Relaxed crystal structures

BiCoO(PO4) (P21/c), relaxed in r2SCAN+U:
{"group": "P2_1/c", "cell": {"a": 5.235, "b": 11.307, "c": 7.555, "beta": 113.29}, "sites": [["Bi", "4e", 0.075, 0.0992, 0.1902], ["Co", "4e", 0.4417, 0.0838, 0.817], ["P", "4e", 0.1892, 0.6513, 0.9765], ["O", "4e", 0.1287, 0.1723, 0.6114], ["O", "4e", 0.2388, 0.0222, 0.9843], ["O", "4e", 0.2706, 0.5821, 0.1666], ["O", "4e", 0.283, 0.5811, 0.8375], ["O", "4e", 0.3184, 0.7238, 0.5105]]}

CaCoTi2O6 (P42/nmc), relaxed in r2SCAN+U:
{"group": "P4_2/nmc", "origin": 2, "cell": {"a": 7.472, "c": 7.555}, "sites": [["Ca", "4d", 0.25, 0.25, 0.2225], ["Co", "2a", 0.75, 0.25, 0.75], ["Co", "2b", 0.75, 0.25, 0.25], ["Ti", "8e", 0, 0, 0], ["O", "8f", 0.0581, 0.9419, 0.25], ["O", "8g", 0.25, 0.0576, 0.9637], ["O", "8g", 0.25, 0.5447, 0.575]]}

CaCoTi2O6 (P42/nmc), relaxed in HSE06:
{"group": "P4_2/nmc", "origin": 2, "cell": {"a": 7.445, "c": 7.528}, "sites": [["Ca", "4d", 0.25, 0.25, 0.2232], ["Co", "2a", 0.75, 0.25, 0.75], ["Co", "2b", 0.75, 0.25, 0.25], ["Ti", "8e", 0, 0, 0], ["O", "8f", 0.0572, 0.9428, 0.25], ["O", "8g", 0.25, 0.0561, 0.9643], ["O", "8g", 0.25, 0.5444, 0.5735]]}

SrCoTi2O6 (Pmn21), relaxed in r2SCAN+U:
{"group": "Pmn2_1", "cell": {"a": 7.548, "b": 7.739, "c": 7.537}, "sites": [["Sr", "2a", 0, 0.2274, 0], ["Sr", "2a", 0, 0.7274, 0.004], ["Co", "2a", 0, 0.2501, 0.5002], ["Co", "2a", 0, 0.7533, 0.5032], ["Ti", "4b", 0.2473, 0.5076, 0.2587], ["Ti", "4b", 0.2469, 0.9905, 0.7507], ["O", "2a", 0, 0.0678, 0.2968], ["O", "2a", 0, 0.0697, 0.7023], ["O", "2a", 0, 0.4657, 0.2058], ["O", "2a", 0, 0.471, 0.7996], ["O", "4b", 0.1934, 0.7546, 0.6965], ["O", "4b", 0.1953, 0.7453, 0.3101], ["O", "4b", 0.2023, 0.968, 0.0001], ["O", "4b", 0.2037, 0.4295, 0.5026]]}

CaCo3Ti4O12 (R3), relaxed in r2SCAN+U:
{"group": "R3", "cell": {"a": 10.515, "c": 6.462}, "sites": [["Ca", "3a", 0, 0, 0.0084], ["Co", "9b", 0.6788, 0.8639, 0.3644], ["Ti", "3a", 0, 0, 0.5084], ["Ti", "9b", 0.8262, 0.6681, 0.1803], ["O", "9b", 0.86, 0.8425, 0.3156], ["O", "9b", 0.1374, 0.1661, 0.6679], ["O", "9b", 0.7295, 0.9612, 0.0764], ["O", "9b", 0.2549, 0.0393, 0.9234]]}

CaCoTi2O6 (R3), relaxed in r2SCAN+U:
{"group": "R3", "cell": {"a": 5.188, "c": 14.366}, "sites": [["Ca", "3a", 0, 0, 0.363], ["Co", "3a", 0, 0, 0.6403], ["Ti", "3a", 0, 0, 0.1472], ["Ti", "3a", 0, 0, 0.8511], ["O", "9b", 0.3209, 0.0139, 0.2401], ["O", "9b", 0.6827, 0.9356, 0.7527]]}

CaCoTi2O6 (R3), relaxed in r2SCAN+U:
{"group": "R3", "cell": {"a": 5.269, "c": 13.636}, "sites": [["Ca", "3a", 0, 0, 0.272], ["Co", "3a", 0, 0, 0.7908], ["Ti", "3a", 0, 0, 0.0101], ["Ti", "3a", 0, 0, 0.5057], ["O", "9b", 0.0479, 0.335, 0.0751], ["O", "9b", 0.6554, 0.9075, 0.5719]]}
